Relaxed structures from a DFT study of C on As's site at the As core of the perfect 60° dislocation in GaAs (F-43m)

They can include metastable forms and reference structures, such as a clean host or a free molecule. Learned potentials proposed many of the starting structures, and made any amorphous part.

The defect in the dipole's cell (As287CGa288, charge -1), relaxed in r2SCAN:
576
Lattice="18.9511 -19.7375 -0.8986 22.6495 19.7375 0.508 0 0 16.0337" pbc="T T T"
As 24.821 -0.431 -0.221
As 23.012 -3.71 0.019
Ga 18.324 -2.875 0.01
Ga 25.317 -2.87 0.019
Ga 23.18 -6.176 0.143
As 16.084 -3.737 0.102
As 20.661 -16.866 0.2
Ga 23.051 -16.045 0.203
As 23.2 -13.572 0.23
Ga 25.567 -12.786 0.246
As 25.611 -10.288 0.228
Ga 20.931 -9.457 0.218
As 20.872 -6.994 0.164
As 27.956 -6.92 0.208
Ga 16.259 -6.182 0.225
As 30.334 -3.431 0.19
Ga 16.134 -16.036 0.258
As 16.281 -13.582 0.317
Ga 18.587 -12.742 0.257
As 18.625 -10.284 0.261
Ga 27.953 -9.442 0.272
Ga 30.297 -5.989 0.273
Ga 14.074 -9.492 0.368
As 14.016 -7.077 0.36
Ga 11.626 -3.071 0.42
As 11.107 -0.691 0.392
As 11.782 -10.279 0.502
Ga 32.876 -2.733 0.491
Ga 9.453 -6.282 0.643
As 7.161 -7.034 0.715
As 40.438 -0.438 0.653
As 33.507 -0.313 0.729
Ga 35.922 0.451 0.684
As 9.407 -3.893 0.804
As 36.467 2.874 0.829
Ga 5.164 -2.848 0.873
Ga 1.217 0.434 1.035
Ga 32.141 3.974 1
Ga 34.445 7.053 0.951
As 5.787 -0.467 1.063
As 29.905 3.113 1.139
As 32.133 6.362 1.052
As 8.86 2.63 1.173
Ga 27.563 7.085 1.236
Ga 29.816 10.298 1.157
Ga 8.344 0.104 1.337
Ga 11.322 3.443 1.285
As 11.32 5.999 1.263
Ga 13.65 6.924 1.331
As 13.657 9.447 1.279
As 27.525 9.504 1.251
Ga 16 10.274 1.349
Ga 22.973 10.285 1.347
Ga 25.332 13.591 1.332
Ga 25.444 3.748 1.412
As 18.405 6.156 1.41
As 25.315 6.193 1.35
Ga 20.71 6.986 1.403
As 20.669 9.447 1.374
As 23.027 12.739 1.374
As 16.062 12.763 1.353
Ga 18.422 13.56 1.393
As 25.502 16.036 1.41
As 16.251 2.836 1.475
As 23.21 2.863 1.507
Ga 18.549 3.689 1.499
As 18.62 16.025 1.452
Ga 20.998 16.865 1.457
As 14.412 -0.495 1.72
Ga 16.662 0.383 1.724
Ga 23.615 0.423 1.74
As 21.36 -0.44 1.765
As 28.273 -0.354 1.778
As 19.514 -3.716 2.033
Ga 21.789 -2.883 1.994
As 26.602 -3.656 2.067
Ga 14.908 -2.91 2.091
Ga 28.946 -2.768 2.123
Ga 30.27 0.908 2.065
As 17.211 -16.883 2.249
Ga 19.551 -16.027 2.211
Ga 22.05 -12.743 2.233
As 22.096 -10.274 2.225
Ga 24.428 -9.463 2.222
As 17.416 -7.008 2.227
As 24.389 -6.983 2.162
Ga 19.695 -6.171 2.16
Ga 26.714 -6.137 2.188
As 19.717 -13.567 2.254
Ga 15.186 -12.728 2.336
As 29.119 -10.314 2.297
Ga 17.483 -9.456 2.271
As 31.474 -6.882 2.309
As 15.2 -10.295 2.366
Ga 12.89 -6.311 2.39
As 12.763 -3.92 2.385
Ga 10.632 -9.504 2.527
Ga 33.852 -6.117 2.452
As 34.013 -3.632 2.502
As 10.609 -7.108 2.583
Ga 36.452 -2.857 2.563
Ga 6.102 -6.155 2.741
As 36.976 -0.427 2.678
Ga 39.365 0.421 2.667
As 6.215 -3.722 2.837
Ga 8.464 -2.745 2.84
Ga 32.575 0.735 2.777
Ga 35.468 3.797 2.853
As 35.541 6.22 2.934
As 2.29 -0.422 3.031
Ga 4.69 0.395 3.041
As 33.176 3.091 2.973
C 8.996 -0.767 3.063
As 5.237 2.837 3.093
Ga 7.699 3.598 3.122
Ga 30.997 7.121 3.08
As 30.962 9.52 3.136
As 10.997 -0.988 3.161
Ga 28.761 3.907 3.161
As 7.771 6.097 3.157
As 28.718 6.314 3.221
Ga 10.14 6.893 3.237
As 24.121 9.468 3.342
Ga 12.486 10.323 3.26
Ga 26.404 10.329 3.27
As 26.448 12.767 3.316
As 12.656 2.772 3.358
As 26.598 2.916 3.422
Ga 15.003 3.643 3.443
As 14.882 6.129 3.359
As 21.886 6.167 3.412
Ga 17.207 6.971 3.401
Ga 24.165 7.018 3.358
As 17.18 9.449 3.362
Ga 19.508 10.268 3.378
As 19.57 12.733 3.394
Ga 21.901 13.567 3.387
Ga 24.435 16.888 3.427
As 19.767 2.861 3.527
Ga 22.039 3.709 3.495
As 22.096 16.023 3.451
Ga 13.016 0.337 3.605
Ga 20.164 0.415 3.736
Ga 27.041 0.5 3.729
As 17.912 -0.447 3.752
As 24.821 -0.432 3.788
As 23.013 -3.711 4.027
Ga 18.334 -2.881 4.023
Ga 25.318 -2.87 4.028
As 16.095 -3.745 4.101
As 20.662 -16.864 4.205
Ga 23.052 -16.043 4.19
As 23.2 -13.57 4.235
As 25.611 -10.284 4.238
Ga 20.931 -9.456 4.227
As 20.873 -6.994 4.172
As 27.956 -6.919 4.218
Ga 16.263 -6.188 4.233
Ga 23.18 -6.176 4.151
As 30.334 -3.431 4.199
Ga 16.132 -16.035 4.267
As 16.281 -13.581 4.326
Ga 25.565 -12.78 4.254
Ga 18.586 -12.741 4.265
As 18.625 -10.284 4.269
Ga 27.953 -9.44 4.282
Ga 30.297 -5.989 4.282
Ga 14.072 -9.485 4.392
As 14.014 -7.069 4.396
Ga 11.566 -3.038 4.364
As 11.781 -10.277 4.508
Ga 32.875 -2.733 4.5
Ga 9.449 -6.332 4.595
As 7.151 -7.05 4.719
As 9.388 -3.95 4.712
As 40.439 -0.437 4.661
As 33.505 -0.313 4.739
Ga 8.357 0.151 4.714
Ga 35.918 0.451 4.693
Ga 5.173 -2.857 4.849
As 36.466 2.875 4.838
As 5.828 -0.475 5.008
Ga 1.22 0.435 5.038
Ga 32.141 3.975 5.01
Ga 34.445 7.055 4.961
As 8.872 2.652 5.091
As 29.905 3.113 5.148
As 32.132 6.364 5.061
Ga 27.561 7.079 5.243
Ga 29.809 10.285 5.161
Ga 11.33 3.489 5.303
As 11.318 6.026 5.272
Ga 13.656 6.93 5.341
As 13.658 9.451 5.286
As 27.519 9.497 5.258
Ga 25.335 13.592 5.335
Ga 25.444 3.746 5.42
As 18.406 6.155 5.419
As 25.313 6.19 5.358
Ga 20.711 6.986 5.411
As 20.67 9.447 5.382
Ga 16.002 10.277 5.357
Ga 22.975 10.285 5.353
As 23.03 12.739 5.38
As 16.062 12.766 5.361
Ga 18.423 13.562 5.401
As 25.506 16.037 5.413
As 16.255 2.839 5.487
As 23.21 2.861 5.515
Ga 18.557 3.688 5.508
As 18.62 16.026 5.461
Ga 20.998 16.866 5.465
As 14.398 -0.525 5.598
Ga 16.648 0.386 5.682
As 21.368 -0.443 5.776
As 28.273 -0.353 5.787
Ga 23.621 0.422 5.752
As 19.52 -3.721 6.045
Ga 21.794 -2.885 6.005
As 26.602 -3.656 6.077
Ga 14.905 -2.925 6.074
Ga 28.946 -2.768 6.133
Ga 30.271 0.908 6.076
Ga 19.552 -16.025 6.215
Ga 22.05 -12.742 6.238
As 22.097 -10.274 6.233
Ga 24.428 -9.461 6.232
As 17.419 -7.011 6.236
As 24.389 -6.982 6.172
Ga 19.699 -6.175 6.172
Ga 26.714 -6.137 6.198
As 17.21 -16.883 6.257
As 19.716 -13.565 6.261
Ga 15.187 -12.731 6.348
As 29.117 -10.314 6.308
Ga 17.485 -9.458 6.281
As 31.474 -6.883 6.317
As 15.202 -10.298 6.38
Ga 12.853 -6.241 6.396
As 12.713 -3.823 6.365
Ga 10.633 -9.492 6.53
Ga 33.851 -6.118 6.461
As 34.012 -3.632 6.511
As 10.594 -7.09 6.577
Ga 36.451 -2.857 6.571
Ga 6.075 -6.196 6.75
As 36.973 -0.426 6.686
Ga 39.359 0.421 6.671
As 6.157 -3.77 6.841
Ga 8.464 -3.079 6.789
Ga 32.576 0.736 6.788
As 9.114 -0.717 6.937
Ga 35.468 3.797 6.863
As 35.541 6.22 6.943
As 2.325 -0.421 7.018
Ga 4.742 0.406 7.009
As 33.176 3.091 6.983
As 5.235 2.845 7.088
Ga 7.694 3.559 7.092
As 7.776 6.073 7.15
Ga 30.998 7.125 7.089
As 30.963 9.525 7.143
Ga 28.762 3.909 7.17
As 28.72 6.316 7.229
As 12.671 2.717 7.337
Ga 10.137 6.894 7.252
Ga 12.486 10.321 7.27
Ga 26.394 10.311 7.279
As 26.426 12.744 7.325
As 26.598 2.917 7.43
Ga 14.987 3.642 7.446
As 14.882 6.129 7.37
As 21.882 6.161 7.421
Ga 17.208 6.97 7.409
Ga 24.16 7.01 7.367
As 17.18 9.449 7.37
As 24.112 9.458 7.351
Ga 19.509 10.268 7.386
As 19.572 12.734 7.401
Ga 21.904 13.568 7.394
Ga 24.443 16.892 7.429
Ga 13.166 0.249 7.519
As 19.765 2.857 7.537
Ga 22.038 3.704 7.504
As 22.102 16.024 7.456
As 17.883 -0.446 7.739
Ga 20.146 0.407 7.731
Ga 27.043 0.501 7.74
As 24.824 -0.433 7.798
As 23.016 -3.714 8.039
Ga 18.322 -2.88 8.02
Ga 25.319 -2.871 8.039
As 16.081 -3.745 8.1
As 20.665 -16.865 8.207
Ga 23.052 -16.041 8.197
As 23.201 -13.571 8.239
As 25.613 -10.293 8.242
Ga 20.933 -9.46 8.238
As 20.875 -6.998 8.183
As 27.956 -6.92 8.228
Ga 16.257 -6.187 8.235
Ga 23.182 -6.179 8.164
As 30.334 -3.431 8.208
Ga 16.135 -16.037 8.276
As 16.282 -13.582 8.337
Ga 25.569 -12.793 8.252
Ga 18.588 -12.743 8.276
As 18.626 -10.286 8.28
Ga 27.953 -9.442 8.293
Ga 30.297 -5.99 8.291
Ga 14.064 -9.468 8.39
As 13.998 -7.045 8.386
Ga 11.638 -3.029 8.418
As 11.127 -0.663 8.359
As 11.778 -10.271 8.513
Ga 32.876 -2.733 8.509
Ga 9.466 -6.357 8.624
As 7.156 -7.047 8.73
As 40.444 -0.438 8.656
As 33.507 -0.312 8.749
Ga 35.922 0.452 8.704
As 9.458 -3.978 8.755
As 36.467 2.877 8.848
Ga 5.173 -2.863 8.871
As 5.749 -0.455 9.045
Ga 8.195 0.316 8.962
Ga 1.225 0.434 9.022
Ga 32.141 3.977 9.018
Ga 34.444 7.06 8.967
As 8.847 2.736 9.133
As 32.133 6.365 9.069
As 29.905 3.113 9.157
Ga 29.813 10.286 9.171
Ga 11.362 3.452 9.298
As 11.319 6.005 9.276
Ga 13.651 6.926 9.35
Ga 27.562 7.079 9.252
As 13.657 9.449 9.295
As 27.521 9.497 9.267
Ga 25.331 13.59 9.346
Ga 25.443 3.745 9.429
As 18.405 6.155 9.428
As 25.313 6.19 9.367
Ga 20.71 6.985 9.42
As 20.668 9.446 9.391
Ga 16.001 10.275 9.365
Ga 22.972 10.283 9.363
As 23.026 12.738 9.39
As 16.062 12.764 9.369
Ga 18.423 13.56 9.408
As 25.501 16.039 9.422
As 16.253 2.838 9.493
As 23.209 2.86 9.524
Ga 18.553 3.688 9.516
As 18.621 16.025 9.467
Ga 21 16.865 9.468
As 14.447 -0.529 9.625
Ga 16.678 0.39 9.709
As 21.356 -0.442 9.778
As 28.274 -0.354 9.797
Ga 23.613 0.42 9.756
As 19.51 -3.717 10.047
Ga 21.787 -2.884 10.009
As 26.603 -3.657 10.087
Ga 14.924 -2.926 10.097
Ga 28.947 -2.769 10.143
Ga 30.271 0.909 10.087
Ga 19.559 -16.032 10.225
As 22.099 -10.28 10.243
Ga 24.433 -9.474 10.243
As 17.412 -7.008 10.242
As 24.392 -6.991 10.182
Ga 19.693 -6.173 10.176
Ga 26.714 -6.139 10.208
As 17.217 -16.886 10.264
As 19.721 -13.57 10.27
Ga 22.056 -12.749 10.25
As 29.119 -10.321 10.316
Ga 17.482 -9.455 10.287
As 31.474 -6.884 10.326
Ga 15.184 -12.724 10.352
As 15.196 -10.289 10.38
Ga 12.864 -6.26 10.416
As 12.74 -3.848 10.408
Ga 10.637 -9.507 10.547
Ga 33.852 -6.118 10.469
As 34.015 -3.633 10.518
As 10.605 -7.111 10.605
Ga 36.455 -2.858 10.579
As 36.985 -0.429 10.692
Ga 39.378 0.417 10.678
Ga 6.072 -6.204 10.761
Ga 8.453 -3.084 10.799
Ga 32.577 0.737 10.797
As 6.152 -3.777 10.856
Ga 35.467 3.803 10.872
As 9.031 -0.715 11.05
As 2.27 -0.421 11.028
Ga 4.65 0.428 11.033
As 33.176 3.093 10.991
As 35.538 6.227 10.953
As 5.222 2.854 11.102
Ga 7.672 3.602 11.142
Ga 30.997 7.123 11.098
Ga 28.761 3.908 11.179
As 7.769 6.098 11.171
As 28.719 6.314 11.238
As 30.964 9.523 11.154
As 12.669 2.704 11.35
Ga 10.143 6.882 11.261
Ga 12.485 10.32 11.279
Ga 26.393 10.309 11.288
As 26.423 12.743 11.335
As 26.597 2.916 11.439
As 14.877 6.123 11.378
As 21.882 6.161 11.429
Ga 17.203 6.967 11.418
Ga 24.16 7.009 11.375
As 17.177 9.446 11.379
As 24.111 9.457 11.359
Ga 19.506 10.265 11.395
As 19.568 12.731 11.41
Ga 21.898 13.565 11.403
Ga 24.431 16.886 11.44
Ga 13.134 0.234 11.515
As 19.763 2.858 11.546
Ga 14.985 3.635 11.456
Ga 22.036 3.705 11.513
As 22.093 16.021 11.465
Ga 20.154 0.41 11.745
Ga 27.038 0.5 11.746
As 17.895 -0.443 11.762
As 24.817 -0.433 11.805
As 23.01 -3.713 12.043
Ga 18.328 -2.879 12.032
Ga 25.315 -2.87 12.045
As 16.089 -3.745 12.122
As 20.665 -16.867 12.224
Ga 23.052 -16.046 12.223
Ga 20.931 -9.459 12.244
As 20.872 -6.995 12.188
As 27.957 -6.924 12.236
Ga 16.26 -6.186 12.249
Ga 23.18 -6.179 12.167
As 30.336 -3.433 12.216
Ga 16.136 -16.038 12.28
As 16.283 -13.583 12.338
As 23.203 -13.575 12.257
Ga 25.573 -12.801 12.286
Ga 18.589 -12.743 12.282
As 18.625 -10.285 12.286
As 25.615 -10.298 12.261
Ga 27.954 -9.447 12.302
Ga 30.297 -5.991 12.3
Ga 14.067 -9.476 12.401
As 14.006 -7.055 12.404
Ga 11.622 -3.015 12.431
As 11.091 -0.646 12.409
As 11.777 -10.268 12.537
Ga 32.878 -2.734 12.516
Ga 9.468 -6.352 12.64
As 7.157 -7.045 12.742
As 40.446 -0.439 12.678
Ga 35.926 0.451 12.707
As 9.449 -3.975 12.77
As 33.512 -0.313 12.754
Ga 5.163 -2.866 12.89
As 36.469 2.875 12.852
As 5.657 -0.445 13.047
Ga 32.141 3.977 13.027
Ga 34.443 7.062 12.982
Ga 8.065 0.287 13.051
Ga 1.229 0.433 13.06
As 8.82 2.704 13.148
As 32.132 6.366 13.079
As 29.904 3.115 13.166
Ga 29.812 10.288 13.181
Ga 11.345 3.423 13.314
As 11.316 5.988 13.288
Ga 27.562 7.079 13.26
As 13.655 9.445 13.303
As 27.521 9.498 13.276
Ga 25.443 3.745 13.437
As 18.403 6.153 13.436
As 25.313 6.19 13.376
Ga 13.646 6.92 13.358
Ga 20.708 6.983 13.429
As 20.667 9.445 13.399
Ga 15.998 10.273 13.374
Ga 22.971 10.282 13.372
As 23.023 12.737 13.398
As 16.061 12.763 13.378
Ga 18.422 13.56 13.418
Ga 25.327 13.589 13.356
As 25.494 16.037 13.431
As 16.247 2.836 13.505
As 23.209 2.861 13.533
Ga 18.548 3.686 13.525
As 18.621 16.024 13.477
Ga 21 16.864 13.482
As 14.423 -0.527 13.655
Ga 16.659 0.384 13.72
As 21.356 -0.441 13.793
As 28.273 -0.353 13.803
Ga 23.612 0.421 13.767
Ga 21.788 -2.883 14.019
As 19.512 -3.715 14.06
As 26.601 -3.656 14.092
Ga 14.918 -2.918 14.112
Ga 28.946 -2.768 14.148
Ga 30.271 0.908 14.088
Ga 19.554 -16.029 14.237
Ga 24.428 -9.463 14.249
As 24.389 -6.984 14.188
Ga 19.696 -6.171 14.185
Ga 26.714 -6.138 14.214
As 17.212 -16.883 14.273
As 19.717 -13.568 14.279
Ga 22.051 -12.746 14.26
As 22.097 -10.276 14.25
As 29.118 -10.326 14.324
Ga 17.484 -9.455 14.296
As 17.416 -7.006 14.253
As 31.474 -6.886 14.334
Ga 15.189 -12.734 14.357
As 15.204 -10.302 14.383
Ga 12.858 -6.26 14.423
As 12.737 -3.85 14.41
Ga 33.851 -6.119 14.477
As 34.014 -3.633 14.527
Ga 10.631 -9.484 14.568
As 10.592 -7.081 14.638
Ga 36.453 -2.858 14.588
As 36.979 -0.427 14.702
Ga 39.367 0.42 14.69
Ga 6.07 -6.192 14.769
Ga 8.454 -3.044 14.815
Ga 32.577 0.734 14.801
As 6.155 -3.771 14.871
Ga 35.468 3.796 14.878
As 33.176 3.09 14.998
As 35.542 6.218 14.959
As 8.979 -0.687 15.097
As 2.298 -0.422 15.064
Ga 4.698 0.412 15.109
As 5.226 2.842 15.127
Ga 30.998 7.127 15.107
Ga 7.691 3.537 15.187
Ga 28.761 3.911 15.188
As 7.777 6.057 15.199
As 28.719 6.318 15.248
As 30.963 9.527 15.165
Ga 10.14 6.876 15.27
Ga 12.484 10.317 15.287
Ga 26.393 10.311 15.296
As 26.423 12.743 15.343
As 12.664 2.695 15.376
As 26.598 2.918 15.448
As 14.878 6.127 15.384
As 21.881 6.161 15.438
Ga 17.204 6.97 15.426
Ga 24.159 7.01 15.384
As 17.178 9.448 15.387
As 24.112 9.458 15.368
Ga 19.507 10.267 15.403
As 19.57 12.733 15.419
Ga 21.901 13.566 15.414
Ga 14.976 3.639 15.466
Ga 22.035 3.704 15.521
As 22.097 16.023 15.476
Ga 24.437 16.889 15.457
Ga 13.189 0.232 15.615
As 19.762 2.858 15.554
As 17.878 -0.44 15.78
Ga 20.143 0.409 15.758
Ga 27.041 0.502 15.754
